Relaxed point defects in Ga2Si2O7 (C2/c)

Each is one defect in a periodic cell, named by the atoms that it adds and removes. Nearby atoms may have rearranged, and its site needn't be the most stable one. Unless it was free, the lattice is the bulk crystal's, which may come from another functional.

One interstitial H atom (Ga16HO56Si16, charge +1), loosely relaxed in r2SCAN:
89
Lattice="3.5214 0 -8.8764 6.9487 -7.9186 -0.113 -6.9487 -7.9186 0.113" pbc="T T T"
Ga 5.625 -8.449 -8.734
Ga 2.133 -4.536 -8.657
Ga 2.211 -12.448 -8.649
Ga -1.322 -8.477 -8.628
O 7.381 -8.661 -7.988
O 4.501 -7.236 -8.001
O 3.995 -12.616 -7.903
O 1.09 -11.221 -7.926
O -2.47 -7.282 -7.893
O 3.899 -4.655 -7.916
O 0.968 -3.353 -7.92
O 0.436 -8.644 -7.839
O 4.979 -10.011 -7.705
O 1.549 -14.006 -7.627
O -1.956 -10.048 -7.594
O 1.566 -6.147 -7.578
Si 4.608 -5.909 -7.122
Si 1.09 -2.014 -7.056
Si 1.123 -9.906 -7.032
Si -2.334 -5.99 -6.968
O 6.131 -5.522 -6.735
O 2.614 -1.62 -6.697
O 2.627 -9.469 -6.586
O -0.796 -5.743 -6.496
Si 4.166 -9.884 -6.273
Si 7.644 -5.941 -6.338
Si 4.135 -1.995 -6.309
Si 0.752 -6.051 -6.151
O 3.728 -14.005 -5.693
O 7.222 -10.081 -5.741
O 3.785 -6.054 -5.695
O 0.236 -10.058 -5.644
O 7.739 -7.266 -5.452
O 1.362 -12.6 -5.399
O 4.277 -11.218 -5.401
O -2.175 -8.626 -5.381
O 4.857 -8.639 -5.426
O 4.26 -3.292 -5.385
O 1.369 -4.762 -5.345
O 0.899 -7.387 -5.19
Ga 3.133 -12.425 -4.674
Ga 6.662 -8.507 -4.702
Ga -0.475 -8.526 -4.604
Ga 3.139 -4.498 -4.632
Ga 0.365 -11.351 -4.261
H 1.883 -8.126 -4.251
Ga 4.04 -7.275 -4.306
Ga -3.127 -7.354 -4.173
Ga 0.394 -3.451 -4.223
O 2.657 -8.487 -3.67
O -0.739 -12.561 -3.496
O 2.149 -11.101 -3.543
O 5.71 -7.227 -3.492
O -0.75 -4.635 -3.464
O 2.161 -3.255 -3.482
O -4.226 -8.584 -3.432
O -1.342 -7.214 -3.437
O -0.245 -9.775 -3.2
O 3.279 -5.808 -3.245
O -0.202 -1.858 -3.19
O -3.701 -5.772 -3.141
Si 2.768 -9.872 -2.687
Si -0.604 -13.852 -2.565
Si -0.643 -5.972 -2.598
Si -4.117 -9.91 -2.548
O 4.324 -10.099 -2.391
O 0.895 -6.395 -2.277
O 0.912 -14.229 -2.175
O -2.598 -10.32 -2.161
Si 5.871 -9.867 -1.911
Si 2.439 -13.834 -1.822
Si -1.074 -9.93 -1.773
Si 2.399 -5.948 -1.846
O 1.957 -9.71 -1.287
O 5.477 -5.8 -1.288
O 1.98 -1.845 -1.258
O -1.455 -5.838 -1.165
O 3.09 -7.218 -1.05
O 2.553 -12.48 -0.977
O -0.371 -11.19 -0.973
O 5.99 -8.57 -0.994
O 2.437 -4.63 -0.959
O -0.474 -3.238 -0.972
O -0.973 -8.614 -0.876
O -3.854 -7.182 -0.888
Ga 4.85 -7.372 -0.252
Ga 1.382 -11.327 -0.202
Ga 1.313 -3.397 -0.238
Ga -2.096 -7.399 -0.133

One interstitial H atom (Ga16HO56Si16, charge -1), loosely relaxed in r2SCAN:
89
Lattice="3.5214 0 -8.8764 6.9487 -7.9186 -0.113 -6.9487 -7.9186 0.113" pbc="T T T"
Ga 2.117 -12.446 -8.675
Ga 5.715 -8.552 -8.704
Ga -1.351 -8.514 -8.593
Ga 2.048 -4.38 -8.58
H 0.622 -3.808 -8.639
O 7.519 -8.776 -8.037
O 3.913 -4.806 -8.042
O 3.876 -12.599 -7.897
O 0.971 -11.25 -7.935
O 4.627 -7.359 -7.893
O -2.482 -7.243 -7.945
O 0.412 -8.658 -7.842
O 1.467 -14.02 -7.655
O 5.038 -10.103 -7.681
O 4.87 -2.118 -7.705
O 1.564 -6.137 -7.574
O 2.4 -2.883 -7.193
Si 1.096 -9.923 -7.052
Si 4.593 -5.96 -7.127
Si -2.371 -5.959 -7.011
Si 1.41 -1.665 -6.77
O 2.642 -9.553 -6.728
O 6.078 -5.42 -6.738
O -0.836 -5.583 -6.645
Si 7.57 -5.917 -6.362
Si 4.147 -9.95 -6.297
Si 3.932 -1.975 -6.328
Si 0.673 -6.003 -6.209
O 2.683 -0.806 -6.22
O 3.766 -14.018 -5.705
O 7.273 -10.011 -5.731
O 3.748 -6.078 -5.708
O 0.32 -10.083 -5.614
O 7.533 -7.272 -5.526
O 1.361 -12.642 -5.403
O 4.245 -11.259 -5.389
O -2.047 -8.707 -5.381
O 4.766 -8.689 -5.444
O 1.293 -4.724 -5.379
O 0.78 -7.31 -5.302
O 4.177 -3.214 -5.301
Ga 6.499 -8.493 -4.682
Ga 3.075 -4.507 -4.683
Ga 3.132 -12.492 -4.643
Ga -0.372 -8.523 -4.584
Ga -3.097 -7.493 -4.295
Ga 3.783 -7.376 -4.318
Ga 0.404 -11.356 -4.229
Ga 0.359 -3.441 -4.228
O -0.702 -12.587 -3.489
O 2.171 -11.184 -3.501
O 2.685 -8.597 -3.549
O 5.537 -7.229 -3.538
O -0.768 -4.662 -3.492
O 2.107 -3.266 -3.466
O -4.207 -8.59 -3.356
O -1.344 -7.243 -3.429
O 3.188 -5.817 -3.275
O -0.231 -9.798 -3.171
O -3.747 -5.883 -3.177
O -0.274 -1.867 -3.215
Si 2.813 -9.922 -2.669
Si 6.292 -6.005 -2.739
Si -0.688 -5.986 -2.584
Si 2.815 -2.027 -2.643
O 0.837 -14.466 -2.328
O 4.336 -10.281 -2.275
O -2.612 -10.376 -2.176
O 0.852 -6.389 -2.212
Si 2.331 -13.973 -1.907
Si 5.87 -9.922 -1.898
Si -1.113 -9.915 -1.782
Si 2.371 -5.975 -1.844
O 5.489 -5.822 -1.309
O 1.983 -9.796 -1.245
O -1.493 -5.826 -1.173
O 1.993 -1.888 -1.225
O 2.251 -12.615 -1.089
O 6.002 -8.581 -1.042
O 3.083 -7.237 -1.024
O 2.489 -4.647 -0.967
O -0.409 -3.264 -1.005
O -0.452 -11.167 -0.941
O -1.046 -8.602 -0.883
O -3.914 -7.228 -0.886
Ga 4.862 -7.386 -0.3
Ga 1.302 -11.357 -0.229
Ga -2.14 -7.33 -0.157
Ga 1.319 -3.454 -0.204

One interstitial H atom (Ga16HO56Si16, atomic moments summing to 0.6 μB), relaxed in r2SCAN:
89
Lattice="3.5214 0 -8.8764 6.9487 -7.9186 -0.113 -6.9487 -7.9186 0.113" pbc="T T T"
Ga 2.156 -12.441 -8.679
Ga 5.627 -8.47 -8.73
Ga 2.154 -4.513 -8.673
Ga -1.304 -8.458 -8.595
O 7.389 -8.642 -7.972
O 4.501 -7.256 -7.986
O 3.903 -12.568 -7.903
O 1.013 -11.272 -7.907
O 0.513 -8.707 -7.949
O -2.474 -7.207 -7.923
O 3.914 -4.675 -7.912
O 1.013 -3.308 -7.94
O 5.013 -10.039 -7.685
O 1.531 -14.012 -7.63
O -1.951 -10.026 -7.559
O 1.51 -6.086 -7.635
Si 1.137 -9.933 -7.052
Si 4.593 -5.935 -7.093
Si -2.354 -5.907 -6.985
Si 1.105 -1.99 -7.045
O 2.652 -9.531 -6.656
O 6.115 -5.527 -6.713
O 2.629 -1.6 -6.657
H -0.836 -7.748 -6.643
O -0.837 -5.448 -6.605
Si 4.178 -9.911 -6.269
Si 7.637 -5.936 -6.335
Si 4.143 -2.007 -6.263
Si 0.678 -5.909 -6.222
O 3.769 -14.004 -5.681
O 7.217 -10.04 -5.743
O 3.749 -6.09 -5.685
O 0.28 -10.028 -5.645
O 4.839 -8.641 -5.458
O 1.368 -12.596 -5.402
O 4.275 -11.226 -5.37
O 7.726 -7.256 -5.443
O 1.37 -4.657 -5.408
O 4.26 -3.343 -5.401
O -2.171 -8.694 -5.267
O 0.784 -7.218 -5.297
Ga 6.601 -8.47 -4.7
Ga 3.129 -12.431 -4.641
Ga -0.366 -8.464 -4.599
Ga 3.119 -4.521 -4.636
Ga 3.874 -7.369 -4.291
Ga 0.4 -11.32 -4.241
Ga -3.101 -7.368 -4.159
Ga 0.4 -3.399 -4.231
O -0.713 -12.538 -3.483
O 2.161 -11.156 -3.485
O 2.748 -8.577 -3.546
O 5.633 -7.2 -3.538
O -0.713 -4.62 -3.487
O 2.164 -3.231 -3.475
O -4.247 -8.557 -3.406
O -1.325 -7.195 -3.43
O -0.232 -9.758 -3.208
O 3.241 -5.8 -3.245
O -0.234 -1.838 -3.191
O -3.713 -5.796 -3.13
Si 2.833 -9.901 -2.659
Si -0.636 -13.866 -2.602
Si -0.635 -5.947 -2.606
Si -4.126 -9.887 -2.532
O 4.352 -10.316 -2.276
O 0.879 -14.292 -2.217
O -2.597 -10.277 -2.16
O 0.881 -6.371 -2.225
Si 5.872 -9.903 -1.894
Si 2.393 -13.864 -1.832
Si -1.067 -9.888 -1.793
Si 2.395 -5.945 -1.837
O 5.468 -5.802 -1.306
O 1.989 -9.756 -1.25
O -1.475 -5.797 -1.194
O 1.987 -1.833 -1.23
O 2.467 -12.536 -0.952
O -0.41 -11.15 -0.962
O 5.958 -8.58 -1.007
O 3.074 -7.198 -1.014
O 2.472 -4.617 -0.956
O -0.402 -3.239 -0.957
O -0.938 -8.555 -0.925
O -3.865 -7.191 -0.891
Ga 4.834 -7.371 -0.261
Ga 1.353 -11.316 -0.207
Ga -2.087 -7.37 -0.167
Ga 1.36 -3.398 -0.2
